Relaxed structures: P21/m HfSe3(001) on P31c Si3N4(10-10)

2 cells of HfSe3(001) on 1 of Si3N4(10-10), with [100] along [0001]; the film is strained by +4.4% and +4.0% in the plane and −1.7% along its normal. The learned potential PET-MAD placed the film on the substrate, for up to three pairs of terminations. DFT then relaxed up to 6 Å on each side of the interface, with the rest of the substrate held and the rest of the film rigid, and the same atoms of each slab alone.

The interface (12 Hf, 48 N, 36 Se and 36 Si atoms), relaxed in r2SCAN+rVV10:
132
Lattice="5.6136 0 0 0 7.7442 0 0 0 60.48" pbc="T T F"
Si 5.57 0.753 7.303
N 1.598 1.053 7.445
N 2.188 3.832 7.58
N 4.275 1.631 7.775
N 0.08 6.882 7.794
Si 2.639 2.337 7.927
N 2.951 6.314 8.151
Si 1.681 7.311 8.405
Si 2.659 4.718 8.895
Si 4.455 6.425 8.914
Si 4.406 1.581 9.593
N 4.346 4.861 9.59
N 2.893 2.305 9.744
N 0.167 2.429 10.082
N 1.585 7.73 10.075
N 4.462 7.704 10.088
N 1.467 4.974 10.208
Si 5.582 4.106 10.52
Si 1.6 1.611 10.606
Si 1.617 6.413 11.158
Si 4.442 7.4 11.761
N 0.223 6.506 12.18
N 3.018 6.502 12.157
N 1.53 1.687 12.327
N 5.298 3.872 12.252
N 4.337 1.158 12.632
Si 5.612 2.301 12.903
Si 5.612 5.221 13.287
Si 2.806 1.349 13.452
Si 2.806 6.173 13.836
N 1.53 5.03 14.107
N 4.337 5.559 14.412
N 2.491 0 14.487
N 3.025 2.628 14.61
N 0.218 2.664 14.589
Si 1.64 3.558 15.023
Si 4.447 2.557 15.602
Si 4.447 5.501 16.145
Si 2.806 0.222 16.173
N 4.337 1.028 16.418
N 1.644 3.872 16.723
N 4.45 3.872 16.723
N 0.218 6.324 16.744
N 3.025 6.324 16.702
N 1.53 1.028 17.028
Si 5.612 0.222 17.272
Si 1.64 5.501 17.301
Si 1.64 2.557 17.844
Si 4.447 3.558 18.422
N 0.218 2.628 18.836
N 3.025 2.664 18.857
N 5.298 0 18.958
N 1.53 5.559 19.034
N 4.337 5.03 19.339
Si 5.612 6.173 19.609
Si 5.612 1.349 19.993
Si 2.806 5.221 20.159
Si 2.806 2.301 20.543
N 1.53 1.158 20.814
N 4.36 1.723 21.124
N 2.506 3.884 21.223
N 0.213 6.511 21.291
N 3.03 6.512 21.269
Si 1.637 7.407 21.701
Si 4.423 6.423 22.289
Si 4.424 1.633 22.855
Si 2.781 4.113 22.943
N 4.281 4.978 23.243
N 2.994 2.448 23.376
N 1.664 7.712 23.375
N 4.385 7.74 23.369
N 0.115 2.308 23.73
Si 1.654 1.584 23.929
N 1.554 4.887 23.876
Si 5.491 4.73 24.519
Si 1.652 6.46 24.584
Si 4.431 7.34 25.057
N 0.107 6.318 25.292
Si 5.493 2.27 25.539
N 1.507 1.62 25.693
N 2.872 6.889 25.703
N 5.036 3.812 25.847
N 4.366 1.076 25.96
Si 2.748 0.737 26.409
Se 2.466 4.601 28.552
Se 0.12 4.608 28.677
Se 0.117 0.725 28.802
Se 2.785 0.742 28.75
Hf 1.335 2.711 30.217
Hf 1.346 6.506 30.215
Se 4.169 2.695 31.183
Se 4.17 6.52 31.182
Se 1.406 0.737 32.137
Se 1.355 4.609 32.166
Hf 4.172 0.737 33.094
Hf 4.172 4.609 33.094
Se 5.346 2.602 34.675
Se 3.005 2.738 34.691
Se 5.346 6.474 34.675
Se 3.005 6.61 34.691
Se 1.242 0.656 37.896
Se 4.514 0.813 37.926
Se 1.242 4.528 37.896
Se 4.514 4.685 37.926
Hf 0.081 2.671 39.503
Hf 0.081 6.543 39.503
Se 2.887 2.67 40.431
Se 2.887 6.542 40.431
Se 0.084 0.737 41.418
Se 0.084 4.609 41.418
Hf 2.887 0.737 42.348
Hf 2.887 4.609 42.348
Se 4.061 2.602 43.93
Se 1.72 2.738 43.945
Se 4.061 6.474 43.93
Se 1.72 6.61 43.945
Se 5.57 0.656 47.15
Se 3.229 0.813 47.181
Se 5.57 4.528 47.15
Se 3.229 4.685 47.181
Hf 4.409 2.671 48.758
Hf 4.409 6.543 48.758
Se 1.607 2.67 49.692
Se 1.607 6.542 49.692
Se 4.421 0.737 50.672
Se 4.421 4.609 50.672
Hf 1.597 0.734 51.616
Hf 1.597 4.606 51.616
Se 0.421 2.66 53.188
Se 2.768 2.676 53.194
Se 0.421 6.532 53.188
Se 2.768 6.548 53.194

The strained slab of P21/m HfSe3(001) alone (12 Hf and 36 Se atoms), relaxed in r2SCAN+rVV10:
48
Lattice="5.6136 0 0 0 7.7442 0 0 0 38.4" pbc="T T F"
Se 0.195 0.77 6.94
Se 2.55 0.763 6.939
Se 0.195 4.642 6.94
Se 2.55 4.635 6.939
Hf 1.373 2.702 8.517
Hf 1.373 6.574 8.517
Se 4.179 2.702 9.45
Se 4.179 6.574 9.45
Se 1.373 0.766 10.439
Se 1.373 4.638 10.439
Hf 4.178 0.767 11.369
Hf 4.178 4.639 11.369
Se 5.352 2.632 12.95
Se 3.011 2.768 12.966
Se 5.352 6.504 12.95
Se 3.011 6.64 12.966
Se 1.248 0.685 16.171
Se 4.52 0.843 16.201
Se 1.248 4.557 16.171
Se 4.52 4.715 16.201
Hf 0.087 2.701 17.778
Hf 0.087 6.573 17.778
Se 2.893 2.7 18.706
Se 2.893 6.572 18.706
Se 0.09 0.767 19.693
Se 0.09 4.639 19.693
Hf 2.893 0.767 20.623
Hf 2.893 4.639 20.623
Se 4.067 2.632 22.205
Se 1.726 2.768 22.22
Se 4.067 6.504 22.205
Se 1.726 6.64 22.22
Se 5.576 0.685 25.425
Se 5.576 4.557 25.425
Se 3.235 0.843 25.456
Se 3.235 4.715 25.456
Hf 4.415 2.701 27.033
Hf 4.415 6.573 27.033
Se 1.613 2.7 27.967
Se 1.613 6.572 27.967
Se 4.427 0.766 28.947
Se 4.427 4.638 28.947
Hf 1.603 0.764 29.89
Hf 1.603 4.636 29.89
Se 0.427 2.69 31.463
Se 2.774 2.706 31.469
Se 0.427 6.562 31.463
Se 2.774 6.578 31.469

The interface (12 Hf, 48 N, 36 Se and 36 Si atoms), relaxed in r2SCAN+rVV10:
132
Lattice="5.6136 0 0 0 7.7442 0 0 0 61.44" pbc="T T F"
N 0.843 6.242 6.901
N 1.518 1.291 7.084
N 2.784 3.973 7.482
Si 0.678 0.008 7.592
Si 1.839 5.329 7.784
Si 1.753 2.566 8.093
Si 4.159 3.574 8.751
N 0.137 2.799 8.988
N 5.445 0 9.134
N 3.015 2.407 9.291
N 1.544 5.553 9.457
N 4.273 5.07 9.656
Si 5.596 6.179 9.911
Si 5.58 1.431 10.179
Si 2.796 5.232 10.574
Si 2.785 2.238 10.941
N 1.443 1.181 11.153
N 4.348 1.651 11.44
N 2.494 3.848 11.544
N 0.181 6.541 11.599
N 2.994 6.516 11.693
Si 1.587 7.454 12.055
Si 4.447 6.429 12.64
Si 4.447 1.629 13.184
Si 2.806 4.094 13.212
N 4.337 4.9 13.457
N 3.025 2.452 13.741
N 1.644 0 13.762
N 4.45 0 13.762
N 0.218 2.452 13.783
N 1.53 4.9 14.067
Si 1.64 1.629 14.34
Si 5.612 4.094 14.312
Si 1.64 6.429 14.883
Si 4.447 7.431 15.461
N 0.218 6.5 15.875
N 3.025 6.536 15.896
N 5.298 3.872 15.997
N 1.53 1.687 16.073
N 4.337 1.158 16.378
Si 5.612 2.301 16.649
Si 5.612 5.221 17.032
Si 2.806 1.349 17.198
Si 2.806 6.173 17.582
N 1.53 5.03 17.852
N 2.491 0 18.233
N 4.337 5.559 18.158
N 0.218 2.664 18.335
N 3.025 2.628 18.356
Si 1.64 3.558 18.769
Si 4.447 2.557 19.347
Si 2.806 0.222 19.919
Si 4.447 5.501 19.89
N 4.337 1.028 20.163
N 3.025 6.324 20.448
N 1.644 3.872 20.469
N 4.45 3.872 20.469
N 0.218 6.324 20.489
N 1.53 1.028 20.774
Si 5.612 0.222 21.018
Si 1.64 5.501 21.047
Si 1.609 2.566 21.585
Si 4.37 3.582 22.177
N 0.163 2.643 22.542
N 2.959 2.681 22.638
N 5.312 7.718 22.69
N 1.535 5.516 22.794
N 4.241 5.054 23.084
Si 5.587 6.107 23.295
Si 5.589 1.357 23.663
Si 2.765 5.304 24.057
Si 2.777 2.317 24.326
N 1.452 1.215 24.597
N 4.33 1.673 24.777
N 0.206 6.268 24.947
N 2.648 3.878 25.124
N 2.933 6.676 25.239
Si 1.343 7.45 25.494
Si 4.548 6.457 26.131
Si 4.672 1.477 26.442
N 5.599 0.109 26.728
Si 3.486 3.916 26.671
N 4.28 5.226 27.188
N 3.734 2.419 27.354
Se 2.118 0.11 29.885
Se 2.114 4.011 29.881
Se 5.382 0.08 30.087
Se 5.384 3.938 30.099
Hf 1.018 2.028 31.563
Hf 1.002 5.905 31.565
Se 3.801 2.033 32.495
Se 3.8 5.906 32.497
Se 1.012 0.098 33.491
Se 1.018 3.968 33.488
Hf 3.803 0.098 34.415
Hf 3.803 3.97 34.415
Se 4.977 1.962 35.997
Se 2.636 2.098 36.012
Se 4.977 5.834 35.997
Se 2.636 5.971 36.012
Se 0.872 0.016 39.217
Se 4.145 0.173 39.248
Se 0.872 3.888 39.217
Se 4.145 4.046 39.248
Hf 5.325 2.032 40.825
Hf 5.325 5.904 40.825
Se 2.517 2.031 41.752
Se 2.517 5.903 41.752
Se 5.328 0.098 42.739
Se 5.328 3.97 42.739
Hf 2.518 0.098 43.67
Hf 2.518 3.97 43.67
Se 3.692 1.962 45.251
Se 1.351 2.098 45.267
Se 3.692 5.834 45.251
Se 1.351 5.971 45.267
Se 5.201 0.016 48.472
Se 2.86 0.173 48.502
Se 5.201 3.888 48.472
Se 2.86 4.046 48.502
Hf 4.04 2.032 50.08
Hf 4.04 5.904 50.08
Se 1.238 2.03 51.014
Se 1.238 5.902 51.014
Se 4.051 0.097 51.994
Se 4.051 3.969 51.994
Hf 1.227 0.095 52.937
Hf 1.227 3.967 52.937
Se 0.051 2.021 54.509
Se 2.399 2.036 54.516
Se 0.051 5.893 54.509
Se 2.399 5.908 54.516
